Relaxed structures from a DFT study of these cases:
- Zn in place of one Al atom in the top plane of the Al-terminated Al3Ta(110) surface
- Zn in place of one Al atom 1.1 Å below the Al-terminated Al3Ta(110) surface
- Zn in place of one Al atom 4.0 Å below the Al-terminated Al3Ta(110) surface
- Zn in place of one Al atom 5.3 Å below the Al-terminated Al3Ta(110) surface

They can include metastable forms, forms that only their symmetry keeps from distorting, and reference structures, such as a clean host or a free molecule. Many lattices were held, and may come from another functional. Learned potentials proposed many of the starting structures, and made any amorphous part.

A slab (41 Al, 12 Ta and 1 Zn atoms), relaxed in rev-vdW-DF2 with the first 18 atoms held:
54
Lattice="8.5481 0 0 -4.2741 8.1571 0 0 0 24.4" pbc="T T F"
Al 2.137 1.359 5.5
Al 6.411 1.359 5.5
Al -2.137 4.079 5.5
Al 2.137 4.079 5.5
Al -2.137 6.798 5.5
Al 2.137 6.798 5.5
Ta 0 0 6.859
Al 4.274 0 6.859
Al 0 2.719 6.859
Ta 4.274 2.719 6.859
Ta 0 5.438 6.859
Al 4.274 5.438 6.859
Al 2.137 1.359 8.219
Al 6.411 1.359 8.219
Al -2.137 4.079 8.219
Al 2.137 4.079 8.219
Al -2.137 6.798 8.219
Al 2.137 6.798 8.219
Al 0.002 0.001 9.588
Ta 4.274 0 9.609
Ta 0 2.72 9.606
Al 4.278 2.72 9.591
Al -0.001 5.439 9.591
Ta 4.274 5.438 9.606
Al 2.138 1.36 10.944
Al 6.412 1.36 10.946
Al 2.137 4.079 10.942
Al -2.137 6.798 10.946
Al 2.137 6.798 10.944
Al -2.137 4.079 10.953
Ta 0 0.001 12.301
Al 4.276 0.001 12.324
Al 0.005 2.721 12.316
Ta 4.276 2.72 12.31
Ta -0.002 5.439 12.31
Al 4.272 5.439 12.316
Al 2.14 1.361 13.643
Al 6.416 1.36 13.646
Al 2.137 4.08 13.639
Al -2.142 6.8 13.646
Al 2.133 6.798 13.643
Al -2.137 4.08 13.663
Ta 4.274 0.002 15.039
Ta 0.02 2.704 15.023
Ta 4.253 5.456 15.023
Al 0 0.001 15.213
Al 4.298 2.732 15.24
Al -0.025 5.428 15.239
Al 2.14 1.347 16.278
Al 6.44 1.399 16.289
Zn -2.137 4.08 16.265
Al 2.136 4.08 16.278
Al -2.166 6.761 16.288
Al 2.133 6.814 16.278

A slab (41 Al, 12 Ta and 1 Zn atoms), relaxed in rev-vdW-DF2 with the first 18 atoms held:
54
Lattice="8.5481 0 0 -4.2741 8.1571 0 0 0 24.4" pbc="T T F"
Al 2.137 1.359 5.5
Al 6.411 1.359 5.5
Al -2.137 4.079 5.5
Al 2.137 4.079 5.5
Al -2.137 6.798 5.5
Al 2.137 6.798 5.5
Ta 0 0 6.859
Al 4.274 0 6.859
Al 0 2.719 6.859
Ta 4.274 2.719 6.859
Ta 0 5.438 6.859
Al 4.274 5.438 6.859
Al 2.137 1.359 8.219
Al 6.411 1.359 8.219
Al -2.137 4.079 8.219
Al 2.137 4.079 8.219
Al -2.137 6.798 8.219
Al 2.137 6.798 8.219
Al 0.002 0.001 9.589
Ta 4.274 0 9.608
Ta 0 2.72 9.608
Al 4.276 2.72 9.59
Al 0.002 5.439 9.59
Ta 4.274 5.438 9.609
Al 2.138 1.36 10.945
Al 6.411 1.36 10.945
Al -2.137 4.079 10.946
Al 2.138 4.079 10.946
Al -2.136 6.798 10.945
Al 2.137 6.798 10.945
Ta 0 0 12.296
Al 4.276 0.001 12.324
Al 0.002 2.713 12.323
Ta 4.274 2.723 12.309
Ta 0 5.434 12.309
Al 4.276 5.445 12.324
Al 2.126 1.357 13.644
Al 6.423 1.357 13.643
Al -2.136 4.079 13.644
Al 2.138 4.079 13.644
Al -2.148 6.801 13.644
Al 2.149 6.801 13.644
Ta 4.274 0 15.039
Ta 0 2.743 15.036
Ta 4.275 5.415 15.037
Al 4.275 2.708 15.227
Al 0.001 5.449 15.227
Zn 0.001 0.001 15.306
Al 2.109 1.354 16.272
Al 6.441 1.353 16.272
Al -2.136 4.08 16.277
Al 2.138 4.078 16.277
Al -2.166 6.804 16.271
Al 2.167 6.805 16.272

A slab (41 Al, 12 Ta and 1 Zn atoms), relaxed in rev-vdW-DF2 with the first 18 atoms held:
54
Lattice="8.5481 0 0 -4.2741 8.1571 0 0 0 24.4" pbc="T T F"
Al 2.137 1.359 5.5
Al 6.411 1.359 5.5
Al -2.137 4.079 5.5
Al 2.137 4.079 5.5
Al -2.137 6.798 5.5
Al 2.137 6.798 5.5
Ta 0 0 6.859
Al 4.274 0 6.859
Al 0 2.719 6.859
Ta 4.274 2.719 6.859
Ta 0 5.438 6.859
Al 4.274 5.438 6.859
Al 2.137 1.359 8.219
Al 6.411 1.359 8.219
Al -2.137 4.079 8.219
Al 2.137 4.079 8.219
Al -2.137 6.798 8.219
Al 2.137 6.798 8.219
Ta 4.274 0.002 9.603
Ta 0 2.717 9.603
Al 4.275 2.724 9.592
Al 0.001 5.438 9.591
Ta 4.274 5.438 9.593
Al 4.274 8.152 9.592
Al 2.137 1.36 10.943
Al 6.411 1.36 10.943
Al 2.152 4.084 10.945
Al 6.396 4.084 10.945
Al -2.152 6.793 10.945
Al 2.152 6.793 10.945
Ta 0 0.013 12.305
Al 0 2.726 12.315
Ta 4.274 2.706 12.305
Ta 0 5.438 12.305
Zn 4.274 5.438 12.329
Al 0 8.15 12.315
Al 2.136 1.359 13.635
Al 6.41 1.36 13.635
Al 2.152 4.082 13.631
Al 6.395 4.082 13.63
Al -2.153 6.794 13.63
Al 2.152 6.794 13.63
Ta 4.274 0.001 15.028
Ta -0.001 2.718 15.028
Ta 4.274 5.438 15.047
Al 4.274 2.721 15.203
Al 0 5.438 15.204
Al 4.274 8.155 15.203
Al 2.136 1.359 16.275
Al 6.41 1.359 16.275
Al 2.137 4.077 16.273
Al 6.41 4.077 16.273
Al -2.138 6.799 16.273
Al 2.138 6.799 16.273

A slab (41 Al, 12 Ta and 1 Zn atoms), relaxed in rev-vdW-DF2 with the first 18 atoms held:
54
Lattice="8.5481 0 0 -4.2741 8.1571 0 0 0 24.4" pbc="T T F"
Al 2.137 1.359 5.5
Al 6.411 1.359 5.5
Al -2.137 4.079 5.5
Al 2.137 4.079 5.5
Al -2.137 6.798 5.5
Al 2.137 6.798 5.5
Ta 0 0 6.859
Al 4.274 0 6.859
Al 0 2.719 6.859
Ta 4.274 2.719 6.859
Ta 0 5.438 6.859
Al 4.274 5.438 6.859
Al 2.137 1.359 8.219
Al 6.411 1.359 8.219
Al -2.137 4.079 8.219
Al 2.137 4.079 8.219
Al -2.137 6.798 8.219
Al 2.137 6.798 8.219
Al 0.001 0 9.586
Ta 4.274 0 9.602
Ta -0.017 2.706 9.588
Al 4.241 2.732 9.596
Al 0.034 5.425 9.596
Ta 4.291 5.451 9.588
Al 2.137 1.388 10.936
Al 6.41 1.354 10.934
Al -2.137 4.078 10.934
Zn 2.137 4.079 10.921
Al -2.136 6.803 10.934
Al 2.137 6.769 10.936
Ta 0 0 12.3
Al 4.274 0 12.309
Al 0.031 2.732 12.293
Ta 4.293 2.706 12.313
Al 4.246 5.426 12.293
Ta -0.019 5.451 12.313
Al 2.141 1.361 13.629
Al 6.419 1.361 13.627
Al -2.137 4.079 13.626
Al 2.137 4.079 13.59
Al -2.145 6.797 13.627
Al 2.133 6.797 13.63
Ta 4.274 0 15.021
Ta 0.004 2.72 15.011
Ta 4.27 5.437 15.011
Al 0 0 15.204
Al 4.279 2.718 15.209
Al -0.005 5.439 15.208
Al 2.136 4.078 16.243
Al 2.135 1.358 16.266
Al 6.415 1.361 16.267
Al -2.137 4.079 16.267
Al -2.141 6.796 16.267
Al 2.138 6.799 16.266
